Relaxed structures from a DFT study of Mo(cyclo[CCHCHCHCH]) adsorbed on Si-terminated Mo3Si(110)

They can include metastable forms and reference structures, such as a clean host or a free molecule. Learned potentials proposed many of the starting structures, and made any amorphous part.

A slab (C5H4Mo49Si24), relaxed in rev-vdW-DF2 with the first 32 atoms held:
82
Lattice="11.9807 0 0 -3.9936 11.2955 0 0 0 22.5" pbc="T T F"
Si 5.99 0 6
Si 9.984 1.412 6
Si 1.997 2.824 6
Si 5.99 4.236 6
Si -1.997 5.648 6
Si 1.997 7.06 6
Si 5.99 8.472 6
Si -1.997 9.884 6
Mo 0.499 0.706 6.865
Mo 3.494 0.706 6.865
Mo -0.499 3.53 6.865
Mo 8.486 3.53 6.865
Mo 4.493 6.354 6.865
Mo 7.488 6.354 6.865
Mo 0.499 9.178 6.865
Mo 3.494 9.178 6.865
Mo 7.987 0.706 7.729
Mo 5.99 2.118 7.729
Mo 3.994 3.53 7.729
Mo 1.997 4.942 7.729
Mo 0 6.354 7.729
Mo -1.997 7.766 7.729
Mo 7.987 9.178 7.729
Mo 5.99 10.589 7.729
Mo 1.498 2.118 8.594
Mo 10.483 2.118 8.594
Mo 6.489 4.942 8.594
Mo 9.485 4.942 8.594
Mo 2.496 7.766 8.594
Mo 5.491 7.766 8.594
Mo -1.498 10.589 8.594
Mo 1.498 10.589 8.594
Si 0.001 0.001 9.442
Si 3.999 1.399 9.441
Si 7.994 2.842 9.437
Si -0.007 4.242 9.448
Si 4.006 5.662 9.434
Si 7.993 7.052 9.418
Si 0.015 8.485 9.443
Si 3.983 9.874 9.431
Mo 9.417 0.633 10.313
Mo 6.544 0.789 10.313
Mo 2.53 3.57 10.266
Mo -1.429 6.445 10.311
Mo -2.551 9.088 10.321
Mo 6.547 9.252 10.347
Mo 5.434 3.478 10.37
Mo 1.488 6.281 10.372
Mo 6.02 6.369 11.091
Mo 4.005 7.794 11.132
Mo 1.991 0.693 11.159
Mo -0.008 2.106 11.156
Mo 9.987 3.527 11.159
Mo 8.012 4.959 11.154
Mo 2.007 9.179 11.182
Mo -0.004 10.578 11.162
Mo 3.568 4.991 12.039
Mo 4.429 2.05 12.076
Mo 7.505 2.21 12.105
Mo 0.478 4.878 12.073
Mo 8.443 7.685 12.111
Mo -0.45 7.819 12.108
Mo 4.445 10.552 12.085
Mo 7.53 10.665 12.105
Si 6.03 0.079 12.692
Si 9.921 1.36 12.688
Si 2.042 2.882 12.686
Si -1.93 5.707 12.688
Si -2.046 9.812 12.692
Si 5.983 4.244 12.824
Si 6.038 8.558 12.757
Si 1.946 7.066 12.872
Mo 4.949 6.489 13.627
C 2.891 6.968 14.525
H 3.748 9.022 14.842
H 2.84 4.745 14.908
C 3.799 7.955 15.049
C 3.336 5.7 15.07
C 4.499 5.912 15.87
C 4.782 7.308 15.853
H 5.05 5.151 16.416
H 5.608 7.801 16.36

A slab (C5H4Mo49Si24), relaxed in rev-vdW-DF2 with the first 32 atoms held:
82
Lattice="11.9807 0 0 -3.9936 11.2955 0 0 0 22.5" pbc="T T F"
Si 5.99 0 6
Si 9.984 1.412 6
Si 1.997 2.824 6
Si 5.99 4.236 6
Si -1.997 5.648 6
Si 1.997 7.06 6
Si 5.99 8.472 6
Si -1.997 9.884 6
Mo 0.499 0.706 6.865
Mo 3.494 0.706 6.865
Mo -0.499 3.53 6.865
Mo 8.486 3.53 6.865
Mo 4.493 6.354 6.865
Mo 7.488 6.354 6.865
Mo 0.499 9.178 6.865
Mo 3.494 9.178 6.865
Mo 7.987 0.706 7.729
Mo 5.99 2.118 7.729
Mo 3.994 3.53 7.729
Mo 1.997 4.942 7.729
Mo 0 6.354 7.729
Mo -1.997 7.766 7.729
Mo 7.987 9.178 7.729
Mo 5.99 10.589 7.729
Mo 1.498 2.118 8.594
Mo 10.483 2.118 8.594
Mo 6.489 4.942 8.594
Mo 9.485 4.942 8.594
Mo 2.496 7.766 8.594
Mo 5.491 7.766 8.594
Mo -1.498 10.589 8.594
Mo 1.498 10.589 8.594
Si 11.969 0.011 9.435
Si 3.997 1.417 9.441
Si 7.996 2.83 9.429
Si -0.025 4.228 9.44
Si 3.996 5.659 9.429
Si 0.015 8.464 9.435
Si 3.994 9.857 9.44
Si 7.965 7.029 9.463
Mo -2.518 9.146 10.248
Mo 9.425 0.607 10.315
Mo 6.558 0.769 10.307
Mo 2.532 3.616 10.307
Mo 1.424 6.265 10.315
Mo 5.442 3.46 10.362
Mo -1.48 6.435 10.368
Mo 6.561 9.222 10.369
Mo 1.999 0.728 11.143
Mo 0.021 10.599 11.143
Mo -0.007 2.123 11.158
Mo 9.964 3.517 11.162
Mo 7.954 4.882 11.174
Mo 5.945 6.303 11.175
Mo 3.988 7.743 11.162
Mo 2.004 9.173 11.158
Mo 8.489 7.769 12.05
Mo 4.427 2.024 12.073
Mo 7.52 2.143 12.077
Mo 0.397 4.892 12.115
Mo 3.508 4.98 12.078
Mo -0.455 7.858 12.078
Mo 4.48 10.477 12.114
Mo 7.56 10.662 12.078
Si 6.053 0.046 12.687
Si 9.932 1.331 12.687
Si 2.019 2.898 12.687
Si 1.938 6.984 12.687
Si -2.008 9.868 12.67
Si 9.923 5.707 12.794
Si 6.066 8.434 12.794
Si 5.904 4.113 12.905
Mo 7.415 6.251 13.635
C 6.271 4.629 14.693
H 8.322 3.732 14.988
H 4.739 6.261 14.99
C 7.629 4.549 15.186
C 5.741 5.881 15.187
C 7.927 5.741 15.908
C 6.764 6.561 15.909
H 8.876 5.982 16.382
H 6.675 7.536 16.384
